Relaxed surfaces of Cu2CdGeTe4 (I-42m)

Miller indices refer to the conventional cell with roughly a = 6.2 Å, c = 12.2 Å. A slab's termination, or an adsorbate's site, needn't be the most stable one. Unless it was free, the lattice is the bulk crystal's, which may come from another functional.

A (102) slab (4 Cd, 8 Cu, 4 Ge and 16 Te atoms), relaxed in RPBE:
32
Lattice="6.3321 0 0 0 17.6386 0 0 0 21.3399" pbc="T T F"
Te 1.762 2.46 7.076
Te 1.35 6.606 7.113
Te 1.498 11.057 7.307
Te 1.669 15.276 7.282
Cd 0.396 0.176 7.883
Cu 0.357 4.4 7.934
Ge 0.265 8.856 7.896
Cu 0.299 13.219 7.985
Cu 2.857 2.074 9.405
Te 4.546 13.085 9.449
Cd 3.041 6.397 9.502
Cu 3 10.963 9.463
Ge 3.066 15.365 9.545
Te 4.705 4.057 9.553
Te 4.508 0.004 9.726
Te 4.669 8.899 9.672
Te 1.342 1.996 11.614
Te 1.503 10.74 11.668
Ge 6.232 4.273 11.795
Cd 6.207 13.241 11.838
Te 1.539 15.582 11.787
Te 1.38 6.554 11.89
Cu 6.166 8.675 11.877
Cu 6.023 17.564 11.935
Cu 3.465 6.42 13.355
Ge 3.431 10.782 13.444
Cu 3.523 15.239 13.406
Cd 3.562 1.823 13.456
Te 4.664 8.581 14.033
Te 4.835 4.362 14.057
Te 4.516 13.032 14.227
Te 4.928 17.178 14.264

A (102) slab with H added as an adsorbate (4 Cd, 8 Cu, 4 Ge, 1 H and 16 Te atoms), relaxed in RPBE with the first 16 atoms held:
33
Lattice="6.3321 0 0 0 17.6386 0 0 0 21.3399" pbc="T T F"
Te 1.762 2.46 5.826
Te 1.35 6.606 5.863
Te 1.669 15.276 6.032
Te 1.498 11.057 6.057
Cd 0.396 0.176 6.633
Ge 0.265 8.856 6.646
Cu 0.357 4.4 6.684
Cu 0.299 13.219 6.735
Cu 2.857 2.074 8.155
Cu 3 10.963 8.213
Te 4.546 13.085 8.199
Te 4.705 4.057 8.303
Cd 3.041 6.397 8.252
Ge 3.066 15.365 8.295
Te 4.669 8.899 8.422
Te 4.508 0.004 8.476
Te 1.342 2.006 10.371
Te 1.526 10.752 10.379
Ge 6.223 4.301 10.546
Te 1.513 15.512 10.52
Te 1.397 6.578 10.641
Cu 6.17 8.725 10.64
Cd 6.13 13.114 10.672
Cu 6.058 17.541 10.692
Cu 3.467 6.493 12.124
Cd 3.555 1.849 12.226
Cu 3.47 15.222 12.156
Ge 3.081 10.8 12.535
Te 4.658 8.682 12.742
Te 4.824 4.399 12.802
Te 4.496 13.016 13.019
Te 4.907 17.183 12.988
H 2.078 10.732 13.729

A (102) slab with H added as an adsorbate (4 Cd, 8 Cu, 4 Ge, 1 H and 16 Te atoms), relaxed in RPBE with the first 16 atoms held:
33
Lattice="6.3321 0 0 0 17.6386 0 0 0 21.3399" pbc="T T F"
Te 1.762 2.46 5.826
Te 1.35 6.606 5.863
Te 1.669 15.276 6.032
Te 1.498 11.057 6.057
Cd 0.396 0.176 6.633
Ge 0.265 8.856 6.646
Cu 0.357 4.4 6.684
Cu 0.299 13.219 6.735
Cu 2.857 2.074 8.155
Cu 3 10.963 8.213
Te 4.546 13.085 8.199
Te 4.705 4.057 8.303
Cd 3.041 6.397 8.252
Ge 3.066 15.365 8.295
Te 4.669 8.899 8.422
Te 4.508 0.004 8.476
Te 1.343 2.031 10.344
Ge 6.254 4.352 10.52
Te 1.635 10.733 10.453
Te 1.413 15.465 10.45
Cu 6.239 8.784 10.566
Cu 6.062 17.601 10.641
Te 1.437 6.606 10.664
Cd 6.116 12.939 10.679
Cu 3.125 14.558 12.03
Cu 3.526 6.506 12.115
Cd 3.517 2.04 12.162
H 3.826 16.201 12.607
Te 4.723 8.673 12.668
Te 4.891 4.431 12.805
Ge 2.9 10.67 12.923
Te 4.993 17.432 13.019
Te 4.595 12.86 13.092

A (102) slab with H added as an adsorbate (4 Cd, 8 Cu, 4 Ge, 1 H and 16 Te atoms), relaxed in RPBE with the first 16 atoms held:
33
Lattice="6.3321 0 0 0 17.6386 0 0 0 21.3399" pbc="T T F"
Te 1.762 2.46 5.826
Te 1.35 6.606 5.863
Te 1.669 15.276 6.032
Te 1.498 11.057 6.057
Cd 0.396 0.176 6.633
Ge 0.265 8.856 6.646
Cu 0.357 4.4 6.684
Cu 0.299 13.219 6.735
Cu 2.857 2.074 8.155
Cu 3 10.963 8.213
Te 4.546 13.085 8.199
Te 4.705 4.057 8.303
Cd 3.041 6.397 8.252
Ge 3.066 15.365 8.295
Te 4.669 8.899 8.422
Te 4.508 0.004 8.476
Te 1.329 2.033 10.353
Te 1.619 10.756 10.448
Ge 6.253 4.37 10.52
Te 1.496 15.418 10.51
Cu 6.171 17.489 10.535
Cu 6.233 8.799 10.572
Te 1.449 6.624 10.675
Cd 6.088 12.951 10.701
Cu 3.534 6.524 12.14
Cd 3.447 2.221 12.217
Cu 3.354 14.907 12.192
Te 4.554 17.241 12.609
Te 4.706 8.718 12.666
Te 4.948 4.483 12.865
Ge 2.86 10.716 12.935
Te 4.569 12.903 13.102
H 5.547 17.452 13.958

A (102) slab with H added as an adsorbate (4 Cd, 8 Cu, 4 Ge, 1 H and 16 Te atoms), relaxed in RPBE with the first 16 atoms held:
33
Lattice="6.3321 0 0 0 17.6386 0 0 0 21.3399" pbc="T T F"
Te 1.762 2.46 5.826
Te 1.35 6.606 5.863
Te 1.669 15.276 6.032
Te 1.498 11.057 6.057
Cd 0.396 0.176 6.633
Ge 0.265 8.856 6.646
Cu 0.357 4.4 6.684
Cu 0.299 13.219 6.735
Cu 2.857 2.074 8.155
Cu 3 10.963 8.213
Te 4.546 13.085 8.199
Te 4.705 4.057 8.303
Cd 3.041 6.397 8.252
Ge 3.066 15.365 8.295
Te 4.669 8.899 8.422
Te 4.508 0.004 8.476
Cu 0.213 17.496 9.995
Te 1.422 2.079 10.405
Te 1.618 10.759 10.45
Ge 6.235 4.342 10.518
Te 1.573 15.393 10.544
Cu 6.246 8.784 10.575
Te 1.435 6.594 10.691
Cd 6.113 12.988 10.668
Cu 3.534 6.519 12.157
Cd 3.354 2.033 12.548
Cu 3.3 15.172 12.493
Te 4.703 8.725 12.664
Te 4.89 4.404 12.831
Ge 2.935 10.8 12.881
Te 4.586 13.035 13.045
Te 3.431 17.273 14.086
H 1.76 17.392 14.212

A (102) slab (4 Cd, 8 Cu, 4 Ge and 16 Te atoms), relaxed in RPBE with the first 16 atoms held:
32
Lattice="6.3321 0 0 0 17.6386 0 0 0 21.3399" pbc="T T F"
Te 1.762 2.46 5.826
Te 1.35 6.606 5.863
Te 1.669 15.276 6.032
Te 1.498 11.057 6.057
Cd 0.396 0.176 6.633
Ge 0.265 8.856 6.646
Cu 0.357 4.4 6.684
Cu 0.299 13.219 6.735
Cu 2.857 2.074 8.155
Cu 3 10.963 8.213
Te 4.546 13.085 8.199
Te 4.705 4.057 8.303
Cd 3.041 6.397 8.252
Ge 3.066 15.365 8.295
Te 4.669 8.899 8.422
Te 4.508 0.004 8.476
Te 1.36 1.993 10.357
Te 1.575 10.76 10.426
Ge 6.239 4.288 10.54
Cu 6.264 8.736 10.537
Te 1.523 15.502 10.521
Te 1.428 6.564 10.673
Cd 6.145 13.086 10.67
Cu 6.085 17.533 10.664
Cu 3.537 6.481 12.115
Cu 3.497 15.166 12.148
Cd 3.579 1.826 12.194
Te 4.749 8.671 12.66
Ge 3.031 10.733 12.72
Te 4.85 4.359 12.796
Te 4.919 17.155 12.947
Te 4.526 13.001 13.028
